Relaxed structures from a DFT study of Sb on Ge's site next to interstitial H in Ge (Fd-3m); at the measured lattice

They can include metastable forms, forms that only their symmetry keeps from distorting, and reference structures, such as a clean host or a free molecule. Many lattices were held, and may come from another functional. Learned potentials proposed many of the starting structures, and made any amorphous part.

A supercell with the defect (63 Ge, 1 H and 1 Sb atoms), relaxed in r2SCAN:
65
Lattice="-11.3141 0.0001 0 -0.0001 11.3155 0 0 0 -11.3156" pbc="T T T"
Ge -10.585 0.665 -10.567
Ge -4.944 0.715 -10.616
Ge -7.756 3.544 -10.597
Ge -2.164 3.558 -10.567
Ge -10.599 6.387 -10.597
Ge -4.94 6.37 -10.593
Ge -7.774 9.204 -10.593
Ge -2.114 9.2 -10.616
Ge -6.356 2.118 -9.191
Ge -0.7 2.128 -9.2
Ge -9.194 4.949 -9.195
Ge -3.57 4.949 -9.16
Ge -6.357 7.786 -9.197
Ge -0.711 7.787 -9.191
Ge -9.194 10.574 -9.16
Ge -3.527 10.617 -9.203
Ge -7.775 0.691 -7.789
Ge -2.114 0.715 -7.787
Ge -10.608 3.535 -7.777
Ge -4.971 3.525 -7.758
Ge -7.777 6.366 -7.789
Ge -2.138 6.369 -7.789
Ge -10.618 9.173 -7.758
Ge -4.944 9.2 -7.786
Ge -9.182 2.111 -6.386
Ge -3.537 2.119 -6.373
Ge -6.361 4.967 -6.369
Ge -0.718 4.961 -6.386
Ge -9.176 7.783 -6.369
Ge -3.533 7.786 -6.372
Ge -6.358 10.611 -6.372
Ge -0.71 10.607 -6.373
Ge -10.6 0.696 -4.972
Ge -4.94 0.692 -4.956
Ge -7.734 3.502 -4.996
Ge -2.133 3.544 -4.972
Ge -10.641 6.409 -4.996
Ge -4.942 6.367 -4.952
Ge -7.777 9.202 -4.952
Ge -2.137 9.204 -4.956
Ge -0.775 2.054 -3.603
Ge -6.36 7.783 -3.552
Ge -6.343 2.111 -3.548
Ge -3.535 4.949 -3.535
Ge -0.718 7.8 -3.548
Ge -9.194 10.609 -3.535
Ge -3.57 10.574 -3.535
Sb -9.357 4.786 -3.371
Ge -7.757 0.696 -2.131
Ge -2.165 0.664 -2.143
Ge -4.954 3.535 -2.121
Ge -7.734 6.409 -2.088
Ge -2.133 6.387 -2.131
Ge -10.608 9.19 -2.121
Ge -4.971 9.173 -2.11
Ge -11.062 3.081 -1.666
Ge -3.531 2.129 -0.714
H -0.668 2.161 -0.744
Ge -6.343 4.962 -0.696
Ge -9.182 7.801 -0.696
Ge -3.537 7.788 -0.704
Ge -6.356 10.607 -0.704
Ge -0.7 10.613 -0.714
Ge -9.124 2.055 -0.64
Ge -0.774 5.02 -0.64

A supercell with the defect (63 Ge, 1 H and 1 Sb atoms), relaxed in HSE06:
65
Lattice="-11.3141 0.0001 0 -0.0001 11.3155 0 0 0 -11.3156" pbc="T T T"
Ge -10.589 0.666 -10.568
Ge -4.946 0.713 -10.614
Ge -7.759 3.545 -10.599
Ge -2.163 3.554 -10.568
Ge -10.598 6.385 -10.599
Ge -4.943 6.369 -10.598
Ge -7.775 9.201 -10.598
Ge -2.116 9.198 -10.614
Ge -6.357 2.122 -9.192
Ge -0.702 2.127 -9.199
Ge -9.193 4.95 -9.196
Ge -3.565 4.954 -9.165
Ge -6.358 7.786 -9.199
Ge -0.707 7.787 -9.192
Ge -9.19 10.578 -9.164
Ge -3.53 10.614 -9.2
Ge -7.775 0.696 -7.787
Ge -2.117 0.712 -7.784
Ge -10.608 3.535 -7.778
Ge -4.967 3.529 -7.763
Ge -7.777 6.366 -7.788
Ge -2.132 6.368 -7.787
Ge -10.614 9.177 -7.763
Ge -4.947 9.197 -7.783
Ge -9.183 2.116 -6.383
Ge -3.536 2.122 -6.373
Ge -6.359 4.967 -6.37
Ge -0.713 4.96 -6.383
Ge -9.176 7.785 -6.37
Ge -3.531 7.785 -6.371
Ge -6.358 10.613 -6.371
Ge -0.707 10.608 -6.373
Ge -10.598 0.698 -4.97
Ge -4.943 0.697 -4.955
Ge -7.737 3.511 -4.993
Ge -2.131 3.545 -4.97
Ge -10.633 6.406 -4.993
Ge -4.942 6.367 -4.952
Ge -7.777 9.202 -4.952
Ge -2.132 9.201 -4.955
Ge -0.774 2.055 -3.602
Ge -6.359 7.785 -3.552
Ge -6.347 2.116 -3.546
Ge -3.534 4.95 -3.536
Ge -0.713 7.797 -3.547
Ge -9.193 10.61 -3.536
Ge -3.566 10.578 -3.539
Sb -9.359 4.785 -3.37
Ge -7.759 0.698 -2.131
Ge -2.164 0.665 -2.14
Ge -4.952 3.535 -2.121
Ge -7.737 6.406 -2.096
Ge -2.131 6.385 -2.131
Ge -10.608 9.192 -2.121
Ge -4.967 9.177 -2.115
Ge -11.075 3.068 -1.654
Ge -3.531 2.127 -0.712
H -0.687 2.142 -0.728
Ge -6.346 4.961 -0.702
Ge -9.182 7.797 -0.702
Ge -3.536 7.787 -0.707
Ge -6.356 10.608 -0.707
Ge -0.702 10.612 -0.712
Ge -9.125 2.055 -0.64
Ge -0.774 5.019 -0.641

A supercell with the defect (63 Ge, 1 H and 1 Sb atoms), relaxed in PBEsol:
65
Lattice="-11.3141 0.0001 0 -0.0001 11.3155 0 0 0 -11.3156" pbc="T T T"
Ge -10.591 0.667 -10.569
Ge -4.945 0.714 -10.614
Ge -7.755 3.546 -10.599
Ge -2.162 3.553 -10.569
Ge -10.597 6.388 -10.599
Ge -4.941 6.371 -10.599
Ge -7.773 9.203 -10.599
Ge -2.115 9.199 -10.614
Ge -6.355 2.122 -9.193
Ge -0.701 2.128 -9.2
Ge -9.192 4.951 -9.197
Ge -3.565 4.955 -9.165
Ge -6.357 7.786 -9.199
Ge -0.707 7.789 -9.193
Ge -9.189 10.579 -9.165
Ge -3.529 10.615 -9.201
Ge -7.774 0.696 -7.788
Ge -2.116 0.713 -7.786
Ge -10.607 3.536 -7.778
Ge -4.968 3.529 -7.761
Ge -7.777 6.367 -7.789
Ge -2.133 6.37 -7.788
Ge -10.614 9.176 -7.761
Ge -4.946 9.198 -7.784
Ge -9.18 2.117 -6.384
Ge -3.535 2.122 -6.375
Ge -6.361 4.968 -6.368
Ge -0.712 4.963 -6.384
Ge -9.175 7.782 -6.368
Ge -3.53 7.786 -6.372
Ge -6.357 10.614 -6.372
Ge -0.707 10.609 -6.375
Ge -10.597 0.698 -4.973
Ge -4.941 0.697 -4.956
Ge -7.741 3.51 -4.989
Ge -2.131 3.546 -4.973
Ge -10.633 6.403 -4.989
Ge -4.942 6.367 -4.953
Ge -7.776 9.202 -4.953
Ge -2.132 9.203 -4.956
Ge -0.775 2.054 -3.606
Ge -6.361 7.783 -3.553
Ge -6.345 2.117 -3.549
Ge -3.533 4.951 -3.537
Ge -0.712 7.799 -3.549
Ge -9.192 10.611 -3.537
Ge -3.566 10.578 -3.54
Sb -9.383 4.761 -3.346
Ge -7.756 0.697 -2.133
Ge -2.163 0.666 -2.138
Ge -4.952 3.536 -2.122
Ge -7.741 6.403 -2.096
Ge -2.131 6.388 -2.133
Ge -10.607 9.192 -2.122
Ge -4.969 9.174 -2.114
Ge -11.075 3.069 -1.654
Ge -3.531 2.128 -0.713
H -0.698 2.131 -0.715
Ge -6.345 4.964 -0.702
Ge -9.18 7.799 -0.702
Ge -3.535 7.789 -0.708
Ge -6.355 10.609 -0.708
Ge -0.701 10.613 -0.713
Ge -9.12 2.054 -0.64
Ge -0.775 5.023 -0.64

A supercell with the defect (63 Ge, 1 H and 1 Sb atoms), relaxed in RPBE:
65
Lattice="-11.3141 0.0001 0 -0.0001 11.3155 0 0 0 -11.3156" pbc="T T T"
Ge -10.586 0.662 -10.564
Ge -4.944 0.715 -10.616
Ge -7.754 3.551 -10.601
Ge -2.167 3.557 -10.564
Ge -10.593 6.389 -10.601
Ge -4.94 6.371 -10.6
Ge -7.773 9.204 -10.6
Ge -2.114 9.2 -10.616
Ge -6.356 2.122 -9.195
Ge -0.7 2.129 -9.201
Ge -9.193 4.951 -9.196
Ge -3.572 4.954 -9.159
Ge -6.356 7.788 -9.202
Ge -0.707 7.788 -9.195
Ge -9.189 10.572 -9.158
Ge -3.529 10.615 -9.202
Ge -7.774 0.698 -7.789
Ge -2.114 0.714 -7.787
Ge -10.607 3.536 -7.778
Ge -4.973 3.527 -7.756
Ge -7.775 6.369 -7.792
Ge -2.131 6.37 -7.789
Ge -10.617 9.171 -7.756
Ge -4.945 9.199 -7.785
Ge -9.178 2.12 -6.383
Ge -3.533 2.122 -6.373
Ge -6.364 4.972 -6.366
Ge -0.709 4.965 -6.384
Ge -9.171 7.78 -6.366
Ge -3.528 7.788 -6.373
Ge -6.356 10.617 -6.373
Ge -0.707 10.611 -6.373
Ge -10.593 0.7 -4.974
Ge -4.94 0.699 -4.957
Ge -7.746 3.519 -4.984
Ge -2.128 3.55 -4.974
Ge -10.624 6.397 -4.984
Ge -4.938 6.369 -4.954
Ge -7.775 9.206 -4.954
Ge -2.13 9.204 -4.957
Ge -6.346 2.121 -3.551
Ge -0.776 2.053 -3.61
Ge -6.364 7.78 -3.557
Ge -0.708 7.798 -3.552
Ge -3.534 4.95 -3.536
Ge -9.193 10.61 -3.536
Ge -3.573 10.572 -3.54
Sb -9.395 4.748 -3.334
Ge -7.755 0.7 -2.137
Ge -2.168 0.661 -2.143
Ge -4.952 3.536 -2.122
Ge -7.747 6.397 -2.105
Ge -2.129 6.389 -2.137
Ge -10.607 9.192 -2.122
Ge -4.974 9.17 -2.112
Ge -11.082 3.061 -1.647
Ge -3.53 2.129 -0.714
H -0.7 2.128 -0.713
Ge -6.345 4.966 -0.706
Ge -9.178 7.798 -0.706
Ge -3.533 7.788 -0.708
Ge -6.356 10.611 -0.708
Ge -0.7 10.615 -0.714
Ge -9.117 2.054 -0.639
Ge -0.775 5.027 -0.639
